Relaxed structures: amorphous SiO2/HfO2 with an oxide layer of 75% Sn and 25% Tl

Each slab has the added oxide between SiO2 below and HfO2 above. Learned potentials melted, quenched and relaxed it. DFT then relaxed only its middle, for up to 12 steps.

A slab (Hf24O109Si24Sn6Tl2), relaxed in r2SCAN:
165
Lattice="10.5 0 0 0 10.5 0 0 0 29" pbc="T T F"
O 3.967 4.629 5.002
O 3.258 1.998 5.238
O 1.226 3.705 5.294
O 4.621 7.228 5.335
Si 2.859 3.557 5.597
O 6.643 5.344 5.665
Si 5.016 5.669 5.749
O 9.304 4.615 6.045
O 6.356 9.007 6
O 9.648 1.973 6.066
O 8.404 7.239 6.103
O 3.869 9.921 6.054
O 8.76 9.915 6.227
Si 10.417 3.417 6.276
Si 4.815 8.59 6.269
Si 8.084 5.656 6.43
Si 3.644 0.997 6.484
Si 7.81 8.662 6.632
Si 8.967 0.831 7.015
O 5.014 1.647 7.073
O 2.965 3.715 7.209
O 4.716 5.544 7.327
O 2.458 1.23 7.627
O 7.546 1.38 7.573
O 0.539 3.223 7.795
O 4.599 8.04 7.799
O 2.336 6.853 7.983
O 8.011 5.58 8.059
Si 6.07 1.26 8.22
Si 2.073 2.758 8.161
Si 3.93 6.607 8.225
O 9.85 0.458 8.309
O 7.625 8.585 8.265
O 5.637 10.237 8.588
O 10.43 6.488 8.783
O 0.984 8.976 8.874
Si 1.204 7.402 8.97
Si 9.046 5.854 9.36
Si 6.568 9.157 9.384
Si 0.34 10.328 9.437
O 6.098 2.237 9.515
O 2.381 2.983 9.725
O 3.943 6.018 9.778
O 1.666 0.576 9.99
O 5.602 8.202 10.249
O 7.971 6.631 10.347
O 1.676 7.074 10.448
O 9.727 4.875 10.501
O 7.376 9.946 10.52
O 9.937 10.164 10.758
Si 2.08 1.857 10.867
Si 6.84 2.597 10.911
Si 2.937 6.327 11.05
O 7.048 4.189 11.063
O 8.236 1.771 11.15
Si 8.531 0.165 11.348
Si 7.342 5.721 11.565
O 0.764 2.166 11.736
O 3.355 1.681 11.839
Si 5.265 7.794 11.783
O 3.673 7.484 11.934
O 2.256 5.185 12.035
O 5.911 2.113 12.141
O 5.952 6.362 12.057
Sn 10.26 5.628 12.338
O 0.454 7.446 12.549
O 5.709 8.925 12.835
Si 4.486 2.184 12.911
O 8.311 5.808 12.857
O 8.533 10.221 12.905
Si 0.365 2.554 13.242
O 9.914 3.839 13.191
O 4.3 3.679 13.476
Sn 2.647 4.651 14.009
O 10.104 1.382 14.063
O 1.707 2.901 14.057
Hf 1.577 7.923 14.094
O 4.649 1.165 14.171
Tl 7.696 3.401 14.186
Si 9.478 10.364 14.223
O 2.962 9.361 14.256
O 3.345 6.541 14.423
O 0.217 9.351 14.446
Sn 4.86 9.729 14.386
O 0.763 5.878 14.5
O 8.561 10.287 15.541
Tl 2.016 0.912 15.721
O 8.789 7.364 15.773
O 5.74 9.251 16.039
O 2.533 4.537 16.082
O 5.466 5.445 16.116
O 8.933 4.827 16.406
Hf 0.018 6.154 16.376
Sn 7.285 6.154 16.385
Sn 3.581 6.257 16.395
O 1.807 7.536 16.433
Hf 8.858 9.143 17.13
O 0.156 9.954 17.445
O 0.096 2.878 17.645
O 3.559 10.003 17.739
O 4.249 7.49 17.812
O 7.125 7.624 17.832
O 3.752 2.462 17.89
O 7.019 2.53 17.913
O 10.093 7.54 17.87
Hf 1.919 3.565 18.033
Hf 5.495 9.189 18.043
O 7.084 5.002 18.1
O 0.789 5.336 18.15
Sn 1.784 9.098 18.155
Hf 8.843 3.604 18.278
O 3.514 5.06 18.341
O 7.526 10.142 18.331
Hf 5.337 3.82 18.419
O 5.299 0.156 19.48
Hf 3.46 1.117 19.516
Hf 7.068 1.26 19.509
O 8.993 5.21 19.601
Hf 7.243 6.471 19.603
Hf 3.928 6.578 19.619
Hf 10.468 6.589 19.581
O 1.943 7.542 19.685
O 1.999 10.354 19.712
O 8.685 2.482 19.929
O 2.144 2.821 19.893
O 5.473 5.311 19.888
O 5.449 2.633 20.004
O 5.49 7.907 19.953
O 8.841 7.76 20.071
O 0.16 1.432 21.658
O 3.665 1.433 21.662
O 7.162 1.435 21.661
O 0.163 6.682 21.658
O 3.664 6.683 21.661
O 7.158 6.683 21.663
O 0.164 3.958 21.853
O 3.666 3.96 21.854
O 7.159 3.961 21.855
O 0.163 9.21 21.853
O 3.665 9.209 21.854
O 7.161 9.211 21.852
Hf 1.915 2.844 22.141
Hf 5.412 2.843 22.145
Hf 8.911 2.844 22.142
Hf 1.913 8.095 22.139
Hf 5.413 8.093 22.143
Hf 8.912 8.095 22.142
Hf 0.164 0.182 23.242
Hf 3.665 0.179 23.245
Hf 7.163 0.18 23.245
Hf 0.164 5.43 23.241
Hf 3.665 5.429 23.244
Hf 7.162 5.429 23.246
O 1.909 1.475 23.615
O 5.417 1.474 23.621
O 8.915 1.474 23.617
O 1.91 6.724 23.611
O 5.413 6.722 23.619
O 8.915 6.721 23.612
O 1.916 4.282 23.668
O 5.411 4.279 23.676
O 8.912 4.28 23.668
O 1.915 9.534 23.666
O 5.414 9.531 23.672
O 8.912 9.532 23.668

A slab (Hf24O109Si24Sn6Tl2), relaxed in r2SCAN:
165
Lattice="10.5 0 0 0 10.5 0 0 0 30" pbc="T T F"
O 2.502 4.258 5.408
O 5.231 5.897 5.63
O 10.445 3.09 5.827
Si 3.899 4.96 6.058
O 7.493 2.953 6.252
O 7.966 6.501 6.287
Si 1.437 3.488 6.421
O 4.702 3.563 6.386
Si 9.06 3.06 6.767
Si 6.396 6.218 6.774
O 0.376 6.528 6.8
O 3.147 6.063 7.031
O 2.119 2.193 7.086
Si 6.14 3.351 7.135
Si 9.309 6.097 7.17
O 9.16 4.525 7.412
O 5.918 7.503 7.63
O 6.425 4.864 7.712
Si 1.668 5.991 7.721
O 9.197 1.808 7.801
O 1.319 4.409 7.781
O 5.834 2.175 8.204
O 5.696 10.062 8.369
O 3.481 0.656 8.45
Si 2.323 1.757 8.638
O 9.209 6.753 8.618
Si 6.169 8.598 8.79
Si 5.029 0.92 8.869
O 7.749 8.847 8.981
O 0.892 1.212 9.16
O 1.892 6.64 9.2
Si 9.854 1.72 9.283
O 2.831 2.969 9.536
Si 8.941 7.954 9.613
O 10.344 8.762 9.73
O 9.798 3.182 9.998
O 5.423 8.076 10.124
O 9.162 0.704 10.303
O 5.214 1.148 10.461
Si 1.927 6.512 10.816
Si 3.003 3.614 10.99
O 2.166 4.965 11.147
O 8.578 7.333 11.086
Sn 10.392 10.001 11.21
O 4.551 3.849 11.253
O 3.15 7.422 11.352
O 7.702 2.705 11.547
Si 9.145 3.371 11.478
Si 4.735 7.721 11.525
O 0.577 6.878 11.666
O 9.182 4.934 11.85
Sn 5.792 2.453 11.866
O 2.319 2.624 12.084
Si 9.541 6.481 12.087
O 5.509 6.448 12.165
O 1.557 10.142 12.236
O 10.174 2.649 12.547
O 4.863 9.001 12.52
O 9.195 9.468 12.612
O 5.096 1.139 13.202
Si 1.156 2.794 13.178
O 6.104 3.955 13.323
Si 5.684 5.508 13.468
Si 4.706 10.157 13.603
O 9.319 6.738 13.691
Si 1.653 10.408 13.83
O 1.323 1.471 14.121
O 1.285 4.125 14.095
O 4.304 5.63 14.327
O 3.173 10.02 14.322
O 6.858 6.153 14.422
O 7.983 0.875 14.496
Sn 9.2 9.818 14.499
O 0.64 9.613 14.826
Si 8.227 6.863 14.914
O 5.442 9.758 15.018
O 7.995 8.445 15.176
Tl 7.559 3.542 15.257
Si 1.611 4.318 15.689
Si 4.073 5.935 15.895
Sn 6.809 0.408 16.022
O 2.578 3.051 16.043
O 5.594 1.975 16.094
O 2.496 5.592 16.195
O 4.185 7.502 16.209
O 8.65 6.23 16.352
Tl 0.113 1.807 16.514
O 0.207 4.466 16.473
Hf 3.953 9.375 16.578
O 5.128 5.032 16.751
O 8.635 0.013 16.881
O 2.69 0.432 17.085
Hf 3.951 2.219 17.218
O 5.576 10.168 17.463
Hf 9.492 5.386 17.966
O 0.613 6.518 18.459
O 3.017 3.416 18.618
O 3.499 8.853 18.609
O 5.455 2.981 18.67
O 7.638 4.515 18.747
Sn 5.632 5.039 18.701
O 0.384 9.169 18.695
Sn 9.111 10.237 18.831
O 0.224 4.015 18.951
O 3.826 5.999 18.953
O 7.408 9.108 18.957
O 4.011 0.941 19.077
Hf 2.003 5.162 19.117
O 0.093 1.095 19.169
Hf 2.063 10.477 19.175
O 7.689 1.161 19.332
Hf 5.875 0.075 19.48
O 9.052 6.689 19.829
O 5.903 6.751 19.828
Hf 3.847 7.67 20.208
Hf 0.363 7.785 20.177
Hf 7.2 2.917 20.257
Hf 3.926 2.585 20.351
Hf 0.429 2.683 20.392
Hf 7.496 7.771 20.392
O 2.138 1.453 20.564
O 2.049 6.665 20.555
O 2.107 9.169 20.749
O 2.081 3.99 20.845
O 5.529 4.141 20.806
O 5.491 9.103 20.791
O 9.207 9.191 20.786
O 5.677 1.523 20.854
O 9.061 3.438 20.868
O 0.337 2.749 22.458
O 3.834 2.749 22.459
O 7.336 2.751 22.458
O 0.338 7.999 22.46
O 3.836 7.999 22.462
O 7.339 8.001 22.461
O 0.341 0.025 22.654
O 3.84 0.025 22.655
O 7.341 0.026 22.652
O 0.343 5.276 22.655
O 3.841 5.276 22.655
O 7.342 5.278 22.652
Hf 2.091 4.161 22.945
Hf 5.591 4.162 22.942
Hf 9.091 4.163 22.942
Hf 2.09 9.412 22.946
Hf 5.59 9.413 22.944
Hf 9.09 9.412 22.945
Hf 0.341 1.498 24.043
Hf 3.841 1.498 24.043
Hf 7.342 1.499 24.041
Hf 0.343 6.747 24.045
Hf 3.843 6.746 24.045
Hf 7.343 6.747 24.044
O 2.087 2.791 24.417
O 5.588 2.792 24.414
O 9.088 2.792 24.414
O 2.088 8.041 24.42
O 5.589 8.042 24.416
O 9.091 8.042 24.418
O 2.092 0.35 24.469
O 5.593 0.351 24.468
O 9.091 0.35 24.468
O 2.094 5.599 24.47
O 5.594 5.601 24.468
O 9.092 5.601 24.468

A slab (Hf24O109Si24Sn6Tl2), relaxed in r2SCAN:
165
Lattice="10.5 0 0 0 10.5 0 0 0 29" pbc="T T F"
O 4.016 4.548 5.234
O 9.2 5.596 5.306
O 5.059 8.904 5.314
O 6.581 5.103 5.44
O 1.372 5.433 5.353
O 3.246 7.139 5.413
O 7.426 7.683 5.479
O 5.934 2.507 5.597
O 7.062 10.428 5.552
O 8.515 2.015 5.701
O 2.529 9.743 5.692
Si 2.9 5.617 5.821
O 0.161 3.307 5.873
Si 5.436 4.038 5.905
Si 7.759 6.128 5.888
O 0.315 0.647 6.003
Si 0.003 4.905 6.027
Si 3.629 8.592 5.985
Si 6.535 8.962 5.98
Si 7.073 1.446 6.131
Si 9.963 1.967 6.403
Si 1.467 10.311 6.776
O 2.956 5.472 7.446
O 5.168 4.098 7.52
O 7.894 6.068 7.499
O 0.84 8.974 7.495
O 10.377 5.223 7.625
O 3.792 8.636 7.621
O 6.391 8.9 7.619
O 7.075 1.338 7.75
O 2.117 0.875 7.85
O 9.82 1.981 8.023
O 5.305 6.587 7.98
Si 4.356 5.309 8.245
O 4.625 1.343 8.329
Si 5.158 8.145 8.362
Si 9.157 5.873 8.478
Si 10.373 8.803 8.805
O 9.591 7.375 8.933
Si 6.081 1.612 8.988
O 9.385 10.098 8.969
Si 3.203 1.016 9.113
Si 9.652 1.163 9.368
O 6.389 3.116 9.618
O 8.638 4.814 9.624
O 4.116 5.161 9.813
O 5.201 8.35 9.924
O 2.975 2.41 9.981
O 0.83 8.802 10.099
O 6.346 0.529 10.169
O 8.585 2.082 10.171
Si 7.841 3.517 10.222
O 3.269 10.333 10.223
O 0.383 1.202 10.401
O 1.906 6.448 10.589
Si 3.314 5.754 11.088
Si 1.113 7.697 11.214
Sn 4.08 8.906 11.438
Si 3.042 2.804 11.548
Si 6.745 0.115 11.675
O 8.067 9.628 11.679
O 7.738 3.848 11.845
O 2.86 4.401 11.869
O 4.178 6.853 11.898
Si 0.452 1.348 12.008
O 10.285 7.267 12.036
O 1.86 2.038 12.336
O 4.46 2.418 12.281
O 2.161 8.427 12.259
O 5.548 9.807 12.394
O 7.163 1.45 12.521
O 9.813 2.31 12.691
O 0.317 10.393 12.667
Sn 8.892 8.362 12.862
Si 8.315 2.361 13.258
Sn 7.048 5.036 13.293
O 7.65 6.867 13.416
Si 4.646 2.848 13.841
O 5.327 4.339 13.913
O 3.3 10.117 13.932
Sn 1.477 9.422 13.965
O 8.053 3.663 14.272
O 9.937 8.874 14.456
O 8.383 1.245 14.615
O 5.43 1.674 14.738
O 3.276 2.657 14.663
Tl 0.016 6.206 15.204
O 1.252 0.515 15.357
Hf 3.552 0.733 15.541
O 1.679 8.243 15.608
Sn 9.834 0.389 15.746
Sn 6.756 0.57 15.798
O 8.188 9.727 16.095
O 5.156 9.949 16.061
Tl 1.608 3.511 16.45
O 9.704 1.875 17.134
O 3.646 2.009 17.293
O 6.755 1.987 17.28
O 9.808 4.753 17.426
O 3.108 10.087 17.41
O 3.662 4.779 17.471
O 6.741 7.496 17.5
Hf 1.525 8.745 17.515
O 10.264 9.936 17.535
O 6.742 4.548 17.576
Hf 8.445 3.387 17.828
O 10.443 7.437 17.831
Hf 5.02 3.407 17.888
Hf 4.99 8.71 17.944
O 3.037 7.563 18.044
Hf 8.448 8.66 18.01
O 6.727 9.879 18.067
Hf 6.746 6.059 19.036
Hf 3.153 0.882 19.062
Hf 10.31 0.855 19.102
O 1.45 1.948 19.087
Hf 3.377 5.897 19.083
Hf 10.114 5.866 19.055
Hf 6.748 0.919 19.253
O 5.075 7.172 19.338
O 5.029 2.006 19.392
O 8.488 2.007 19.367
O 8.447 7.152 19.362
O 1.491 5.18 19.489
O 1.485 9.888 19.503
O 5.044 4.636 19.588
O 8.457 4.616 19.569
O 4.777 9.928 19.553
O 8.638 9.925 19.598
O 3.239 0.602 21.24
O 6.742 0.601 21.238
O 10.238 0.601 21.243
O 3.24 5.849 21.229
O 10.24 5.849 21.227
O 6.742 5.851 21.228
O 3.24 3.321 21.427
O 6.738 3.322 21.428
O 10.238 3.322 21.429
O 3.24 8.575 21.433
O 6.739 8.574 21.432
O 10.24 8.575 21.433
Hf 1.49 4.436 21.71
Hf 4.989 4.435 21.712
Hf 8.488 4.436 21.71
Hf 1.49 9.689 21.725
Hf 4.99 9.687 21.723
Hf 8.489 9.688 21.724
Hf 6.739 1.85 22.822
Hf 3.239 1.852 22.823
Hf 10.238 1.854 22.824
Hf 3.239 7.097 22.815
Hf 6.739 7.097 22.815
Hf 10.239 7.096 22.815
O 1.49 0.556 23.2
O 4.993 0.553 23.197
O 8.487 0.555 23.199
O 1.489 2.997 23.239
O 4.988 2.995 23.243
O 8.487 2.997 23.241
O 1.489 5.801 23.185
O 4.99 5.801 23.185
O 8.492 5.802 23.185
O 1.489 8.242 23.244
O 4.988 8.241 23.245
O 8.487 8.242 23.243

A slab (Hf24O109Si24Sn6Tl2), relaxed in r2SCAN:
165
Lattice="10.5 0 0 0 10.5 0 0 0 29" pbc="T T F"
O 6.726 3.791 5.041
O 4.233 2.712 5.111
O 1.91 1.123 5.5
O 9.252 4.657 5.537
Si 5.255 3.833 5.726
O 4.84 5.424 5.704
O 0.233 6.815 5.854
O 0.331 9.541 5.876
Si 3.357 1.663 6.027
Si 7.985 3.82 6.069
O 4.16 0.255 6.255
O 8.543 8.26 6.329
O 8.288 2.269 6.387
Si 10.364 5.351 6.492
Si 10.164 8.204 6.489
Si 1.011 0.326 6.602
O 1.026 4.237 6.635
O 6.202 9.382 6.728
O 4.175 7.852 6.861
Si 4.406 6.244 7.07
Si 4.647 9.438 7.108
O 10.489 1.35 7.307
O 2.946 2.609 7.308
O 5.408 3.419 7.322
Si 7.622 9.087 7.382
O 7.623 4.59 7.459
O 3.037 5.492 7.461
Si 8.918 1.454 7.625
Si 2.288 4.052 7.636
O 8.337 10.475 7.719
O 1.908 10.267 7.826
O 9.9 5.67 8.024
O 10.433 8.205 8.103
Si 6.268 4.406 8.312
O 5.475 5.844 8.279
O 4.267 9.809 8.649
O 7.386 8.302 8.767
O 8.599 2.178 9.023
Si 10.288 6.881 9.03
Si 2.703 9.813 9.146
O 2.099 3.99 9.238
O 2.38 8.268 9.55
O 6.612 3.733 9.753
O 0.935 6.254 9.92
O 9.254 7.278 10.199
Si 7.888 2.835 10.302
Si 8.002 8.265 10.273
O 2.292 0.24 10.415
Si 1.857 5.056 10.416
Si 2.994 7.629 10.922
O 4.496 8.219 10.878
O 8.376 9.736 10.891
O 8.979 3.837 10.959
O 3.089 5.982 10.985
O 6.962 7.59 11.309
O 7.43 1.667 11.354
O 1.175 4.164 11.557
Si 5.692 8.37 11.917
Si 7.572 0.165 11.995
Si 10.187 3.757 12.056
O 6.108 9.934 12.147
O 2.224 8.296 12.2
Sn 1.893 10.265 12.287
O 10.226 2.238 12.575
O 3.199 0.968 13.097
O 9.9 4.91 13.157
O 5.17 7.684 13.277
O 8.238 0.121 13.499
O 0.498 10.236 13.635
Tl 3.875 4.435 13.864
Sn 9.835 1.313 14.278
Si 4.075 0.842 14.447
O 5.129 2.072 14.364
O 7.069 5.735 14.441
O 8.078 2.719 14.58
Sn 8.649 4.636 14.581
O 4.352 9.741 14.639
Si 4.962 8.279 14.764
O 0.843 2.304 15.181
Tl 0.939 8.197 15.327
O 6.445 8.234 15.483
O 4.296 7.141 15.703
Sn 7.847 9.655 15.734
O 3.2 1.117 15.813
Sn 6.475 2.428 15.873
O 6.411 0.481 16.013
O 9.264 0.569 16.062
O 9.089 8.107 16.059
Si 2.089 2.317 16.157
O 2.836 3.753 16.248
O 9.519 4.535 16.249
Sn 6.234 6.187 16.174
O 5.58 4.252 16.283
O 7.547 2.62 17.636
O 1.962 1.823 17.706
O 7.665 6.122 17.654
Hf 3.861 4.412 17.906
O 2.63 6.12 17.916
O 5.142 6.177 17.944
O 2.518 9.417 17.893
O 7.775 9.54 17.853
O 4.789 2.409 17.972
O 5.011 9.487 18.048
O 10.075 2.549 18.146
O 10.266 6.1 18.125
O 10.284 9.549 18.081
Hf 9.084 0.774 18.223
Hf 9.096 4.335 18.154
Hf 9.097 7.816 18.174
Hf 3.702 0.627 18.28
Hf 3.727 7.805 18.344
O 2.364 4.072 19.289
Hf 6.322 2.559 19.409
Hf 1.113 2.469 19.5
Hf 1.24 5.976 19.471
Hf 6.485 6.04 19.53
Hf 1.193 9.491 19.519
Hf 6.442 9.554 19.463
O 7.569 0.866 19.588
O 7.59 4.305 19.592
O 7.613 7.771 19.638
O 2.403 0.729 19.819
O 5.058 4.325 19.807
O 2.365 7.754 19.82
O 10.319 0.748 19.936
O 5.076 0.767 19.917
O 10.392 4.29 19.938
O 10.348 7.8 19.943
O 5.069 7.744 19.951
O 0.982 2.529 21.601
O 6.232 2.531 21.6
O 0.98 6.019 21.602
O 6.231 6.021 21.602
O 0.978 9.52 21.598
O 6.228 9.524 21.596
O 3.705 2.521 21.801
O 8.953 2.523 21.794
O 3.702 6.019 21.801
O 8.952 6.022 21.798
O 3.7 9.517 21.794
O 8.951 9.523 21.789
Hf 4.814 0.769 22.082
Hf 10.066 0.772 22.08
Hf 4.819 4.271 22.088
Hf 10.069 4.272 22.084
Hf 4.814 7.769 22.084
Hf 10.065 7.771 22.081
Hf 2.23 2.518 23.188
Hf 7.48 2.521 23.184
Hf 2.228 6.016 23.189
Hf 7.48 6.021 23.187
Hf 2.227 9.515 23.185
Hf 7.479 9.521 23.18
O 0.932 0.773 23.554
O 3.372 0.763 23.607
O 6.183 0.775 23.554
O 8.624 0.769 23.605
O 0.935 4.271 23.562
O 3.378 4.267 23.614
O 6.186 4.274 23.564
O 8.628 4.27 23.608
O 0.931 7.768 23.557
O 3.373 7.769 23.612
O 6.184 7.776 23.555
O 8.624 7.775 23.606

A slab (Hf24O109Si24Sn6Tl2), relaxed in r2SCAN:
165
Lattice="10.5 0 0 0 10.5 0 0 0 30" pbc="T T F"
O 2.177 1.953 5.386
O 4.917 3.121 5.648
O 10.025 1.533 5.804
O 7.594 2.522 5.9
O 1.139 9.95 5.906
O 7.888 10.375 6.033
Si 1.027 1.058 6.164
Si 3.613 2.255 6.159
O 4.228 0.771 6.333
Si 8.544 1.323 6.449
O 7.317 7.693 6.43
Si 6.32 3.353 6.485
O 6.665 4.953 6.492
O 0.892 7.412 6.644
O 9.104 5.886 6.766
O 3.289 8.769 6.784
O 0.946 4.78 6.987
Si 1.653 8.799 6.953
Si 7.343 9.203 7.033
Si 7.544 6.204 7.072
Si 0.102 6.146 7.294
Si 4.272 9.977 7.302
O 5.803 9.532 7.425
O 3.107 3.1 7.459
O 1.308 1.248 7.77
O 6.145 2.661 7.963
Si 2.081 4.221 7.994
O 8.712 1.345 8.093
O 3.034 5.487 8.35
O 8.376 9.32 8.313
O 1.35 9.315 8.495
O 3.615 0.023 8.687
O 7.179 6.339 8.651
Si 2.012 0.276 8.881
O 10.498 6.438 8.874
Si 8.544 0.18 9.217
O 1.551 3.54 9.365
O 4.784 6.975 9.398
Si 5.76 3.086 9.462
O 4.739 4.271 9.535
Si 3.925 5.63 9.693
Si 6.324 6.832 9.902
O 9.527 3.631 10.028
O 7.257 0.463 10.129
O 7.121 3.553 10.125
O 9.788 0.302 10.257
O 5.128 1.883 10.332
O 1.831 0.556 10.443
Si 10.246 6.378 10.484
O 6.749 8.272 10.456
Si 0.528 3.702 10.588
O 8.729 5.899 10.767
Si 8.3 4.316 10.869
O 0.711 5.227 11.149
O 6.351 5.779 11.131
Si 0.453 0.854 11.242
Si 6.135 0.957 11.176
O 3.492 5.726 11.274
O 10.409 7.813 11.261
O 0.584 2.428 11.609
O 5.355 10.142 11.732
Si 6.262 8.801 11.913
Tl 2.664 8.394 12.075
O 8.294 3.863 12.421
O 6.736 1.722 12.456
Sn 5.042 5.737 12.614
O 7.628 9.262 12.614
O 0.376 10.426 12.576
O 5.398 7.769 12.783
Sn 9.282 8.303 12.837
Si 7.101 3.115 13.242
O 5.786 4.05 13.309
O 9.065 6.586 13.687
Si 0.478 10.215 14.236
O 1.045 5.773 14.253
O 4.234 6.168 14.375
O 9.481 9.53 14.444
O 1.537 9.045 14.517
O 2.84 3.252 14.573
O 7.593 2.632 14.703
O 0.863 1.092 14.916
Si 10.059 5.99 14.861
Tl 5.932 0.441 15.158
Sn 2.645 5.121 15.23
O 9.356 4.659 15.436
O 6.851 8.323 15.768
Hf 4.928 7.64 15.899
Sn 1.905 2.319 16.034
O 10.159 7.174 15.992
O 3.853 9.214 15.988
O 2.876 6.873 16.3
Hf 8.389 3.285 16.441
Sn 8.718 8.508 16.523
Hf 1.886 8.745 16.564
O 1.349 4.133 16.683
O 3.971 4.694 16.779
O 6.781 4.512 16.859
O 10.436 9.573 16.869
O 10.219 2.195 17.135
O 3.537 1.919 17.215
O 6.843 1.961 17.367
Hf 5.186 3.268 17.588
O 5.022 7.356 17.932
O 8.347 10.031 18.041
O 1.88 10.393 18.018
O 8.266 7.239 18.091
O 8.937 4.338 18.31
Sn 3.395 5.983 18.284
O 1.894 7.653 18.276
Hf 10.267 0.517 18.383
Hf 0.459 3.85 18.546
Hf 7.253 5.398 18.648
O 5.145 10.221 18.67
O 5.274 4.764 18.943
Hf 3.421 0.782 19.116
Hf 6.941 0.758 19.134
O 1.898 5.008 19.101
O 1.476 2.221 19.283
O 8.808 1.704 19.442
O 5.132 2.189 19.371
Hf 8.665 8.216 19.849
Hf 5.125 8.412 19.816
O 10.327 9.537 19.866
Hf 1.491 8.385 20.006
O 3.634 6.807 20.106
O 6.941 6.781 20.116
O 10.384 6.928 20.135
O 3.305 9.415 20.13
O 6.982 9.375 20.177
O 7.109 4.126 20.669
O 10.447 4.072 20.706
O 3.349 1.462 21.109
O 3.491 3.988 21.061
O 6.926 1.563 21.156
O 0.002 1.649 21.316
Hf 8.792 2.86 21.277
Hf 5.263 3.122 21.323
Hf 1.715 3.012 21.378
O 1.706 7.495 21.787
O 5.208 7.494 21.781
O 8.72 7.491 21.786
Hf 3.478 5.961 21.984
Hf 6.982 5.958 21.983
Hf 10.478 5.957 21.985
O 1.726 4.972 22.482
O 5.228 4.974 22.481
O 8.726 4.968 22.491
O 1.711 10.065 22.463
O 5.216 10.067 22.452
O 8.711 10.061 22.466
Hf 3.458 0.666 23.001
Hf 6.959 0.666 23.012
Hf 10.456 0.664 23.011
O 1.716 2.002 23.166
O 5.215 2.002 23.168
O 8.717 1.998 23.184
Hf 1.713 8.397 23.592
Hf 5.214 8.402 23.587
Hf 8.717 8.394 23.594
O 3.467 7.147 23.724
O 6.967 7.149 23.721
O 10.468 7.143 23.73
O 3.469 9.588 24.304
O 6.957 9.587 24.312
O 10.463 9.584 24.312
